Relaxed surfaces of Sc13S32Ti6Cs (P2/m)

Miller indices refer to the conventional cell with roughly a = 6.2 Å, b = 14.4 Å, c = 14.4 Å, beta = 98.8°. A slab's termination, or an adsorbate's site, needn't be the most stable one. Unless it was free, the lattice is the bulk crystal's, which may come from another functional.

A (100) slab (4 Cs, 128 S, 52 Sc and 24 Ti atoms), relaxed in r2SCAN+rVV10 with the first 86 atoms held:
208
Lattice="14.4368 0 0 0 28.7947 0 0 0 28.7822" pbc="T T F"
S 1.698 1.732 12.195
S 1.701 5.29 12.196
S 1.701 9.108 12.196
S 1.698 12.666 12.195
S 1.698 16.129 12.195
S 1.701 19.687 12.196
S 1.701 23.505 12.196
S 1.698 27.063 12.195
Sc 11.583 1.771 12.692
Sc 11.555 5.352 12.679
Sc 11.555 9.045 12.679
Sc 11.583 12.626 12.692
Sc 11.583 16.168 12.692
Sc 11.555 19.75 12.679
Sc 11.555 23.442 12.679
Sc 11.583 27.024 12.692
Ti 3.318 0 12.881
Sc 3.318 7.199 12.926
Ti 3.318 14.397 12.881
Sc 3.318 21.596 12.926
Ti 3.387 3.586 12.96
Ti 3.387 10.811 12.96
Ti 3.387 17.983 12.96
Ti 3.387 25.209 12.96
S 13.198 0 13.531
S 13.198 14.397 13.531
S 13.169 3.588 13.636
S 13.264 7.199 13.563
S 13.169 10.809 13.636
S 13.169 17.985 13.636
S 13.264 21.596 13.563
S 13.169 25.207 13.636
S 4.701 1.769 13.762
S 4.78 5.285 13.794
S 4.78 9.112 13.794
S 4.701 12.628 13.762
S 4.701 16.167 13.762
S 4.78 19.683 13.794
S 4.78 23.509 13.794
S 4.701 27.025 13.762
Sc 0.414 5.277 14.391
Cs 7.632 7.199 14.391
Sc 0.414 9.121 14.391
Sc 0.414 19.674 14.391
Cs 7.632 21.596 14.391
Sc 0.414 23.518 14.391
S 10.563 1.769 15.021
S 10.485 5.285 14.988
S 10.485 9.112 14.988
S 10.563 12.628 15.021
S 10.563 16.167 15.021
S 10.485 19.683 14.988
S 10.485 23.509 14.988
S 10.563 27.025 15.021
S 2.096 3.588 15.147
S 2.096 10.809 15.147
S 2.096 17.985 15.147
S 2.096 25.207 15.147
S 2.001 7.199 15.22
S 2.001 21.596 15.22
S 2.067 0 15.251
S 2.067 14.397 15.251
Ti 11.878 3.586 15.822
Ti 11.878 10.811 15.822
Ti 11.878 17.983 15.822
Ti 11.878 25.209 15.822
Ti 11.947 0 15.901
Sc 11.947 7.199 15.856
Ti 11.947 14.397 15.901
Sc 11.947 21.596 15.856
Sc 3.681 1.771 16.091
Sc 3.71 5.352 16.103
Sc 3.71 9.045 16.103
Sc 3.681 12.626 16.091
Sc 3.681 16.168 16.091
Sc 3.71 19.75 16.103
Sc 3.71 23.442 16.103
Sc 3.681 27.024 16.091
S 13.567 1.732 16.588
S 13.564 5.29 16.586
S 13.564 9.108 16.586
S 13.567 12.666 16.588
S 13.567 16.129 16.588
S 13.564 19.687 16.586
S 13.564 23.505 16.586
S 13.567 27.063 16.588
S 11.675 9.237 7.938
S 11.684 23.622 7.926
S 10.305 1.771 8.537
S 1.839 3.582 8.493
S 10.156 5.309 8.531
Sc 14.166 9.126 8.546
S 10.389 12.588 8.491
S 10.341 16.189 8.518
S 1.85 17.969 8.458
S 10.229 19.707 8.483
Sc 14.162 23.554 8.535
S 10.368 26.965 8.491
S 1.498 10.781 8.655
S 1.502 25.19 8.651
S 1.223 7.285 8.841
S 1.218 21.696 8.812
S 1.258 -0.001 9.088
S 1.243 14.385 9.085
Sc 11.411 7.098 9.642
Sc 11.49 21.519 9.632
Ti 11.162 0.043 9.71
Ti 11.128 3.677 9.724
Ti 11.448 10.932 9.66
Ti 11.172 14.428 9.708
Ti 11.197 18.055 9.705
Ti 11.446 25.353 9.655
Sc 2.747 1.873 9.898
Sc 2.624 5.342 9.874
Sc 2.769 8.972 9.945
Sc 2.716 16.246 9.886
Sc 2.548 19.751 9.853
Sc 2.752 23.404 9.945
Sc 2.707 12.598 9.956
Sc 2.719 27.026 9.964
Cs 7.273 19.682 10.311
S 12.821 1.749 10.431
S 12.899 12.644 10.426
S 12.832 16.155 10.435
S 12.907 27.027 10.421
S 12.829 5.229 10.451
S 12.866 19.613 10.457
S 4.28 7.162 10.6
S 4.27 21.539 10.553
S 13.038 9.134 10.696
S 13.046 23.489 10.692
S 4.302 10.815 10.807
S 4.327 14.393 10.791
S 4.299 18.012 10.839
S 4.303 25.203 10.793
S 4.341 28.788 10.8
S 4.32 3.626 10.873
Sc 0.038 0.067 11.272
Sc 0.039 14.448 11.276
S 10.137 10.814 11.54
S 10.138 25.199 11.536
S 10.028 3.582 11.741
S 10.033 14.392 11.686
S 10.03 17.973 11.699
S 10.109 21.605 11.703
S 10.033 28.783 11.693
S 10.122 7.228 11.759
S 5.142 21.567 17.023
S 5.237 25.213 17.042
S 5.231 0.011 17.089
S 5.156 7.19 17.08
S 5.235 10.822 17.083
S 5.232 14.402 17.096
S 5.126 3.596 17.246
S 5.128 17.981 17.242
Sc 0.788 14.346 17.506
Sc 0.79 28.728 17.51
S 10.966 10.783 17.943
S 10.944 25.168 17.91
S 10.924 0.006 17.983
S 10.962 3.591 17.99
S 10.937 14.402 17.991
S 10.963 17.98 17.976
S 2.219 5.306 18.09
S 2.227 19.661 18.086
S 10.995 7.256 18.229
S 10.984 21.633 18.183
S 2.398 9.182 18.325
S 2.432 12.64 18.347
S 2.435 23.566 18.331
S 2.358 1.767 18.361
S 2.365 16.151 18.357
S 2.444 27.046 18.352
Cs 7.991 9.113 18.471
Sc 12.546 1.769 18.819
Sc 12.512 5.391 18.837
Sc 12.557 16.197 18.826
Sc 12.496 19.823 18.837
Sc 12.717 9.043 18.929
Sc 12.548 12.549 18.896
Sc 12.64 23.452 18.909
Sc 12.518 26.922 18.884
Ti 3.818 3.442 19.127
Ti 4.068 10.74 19.077
Ti 4.093 14.367 19.074
Ti 3.817 17.863 19.123
Sc 3.853 21.697 19.14
Ti 4.137 25.118 19.058
Ti 4.103 28.752 19.072
Sc 3.775 7.276 19.151
S 14.007 0.001 19.694
S 14.022 14.41 19.697
S 14.041 21.51 19.941
S 14.046 7.098 19.97
S 13.763 3.605 20.131
S 13.766 18.014 20.127
Sc 1.103 5.24 20.247
Sc 1.099 19.668 20.236
S 4.959 27.024 20.245
S 4.897 1.83 20.291
S 5.036 9.088 20.299
S 13.414 10.825 20.325
S 4.924 12.606 20.264
S 4.875 16.207 20.291
S 5.108 23.485 20.251
S 13.426 25.213 20.289
S 3.59 19.558 20.844
S 3.58 5.173 20.856
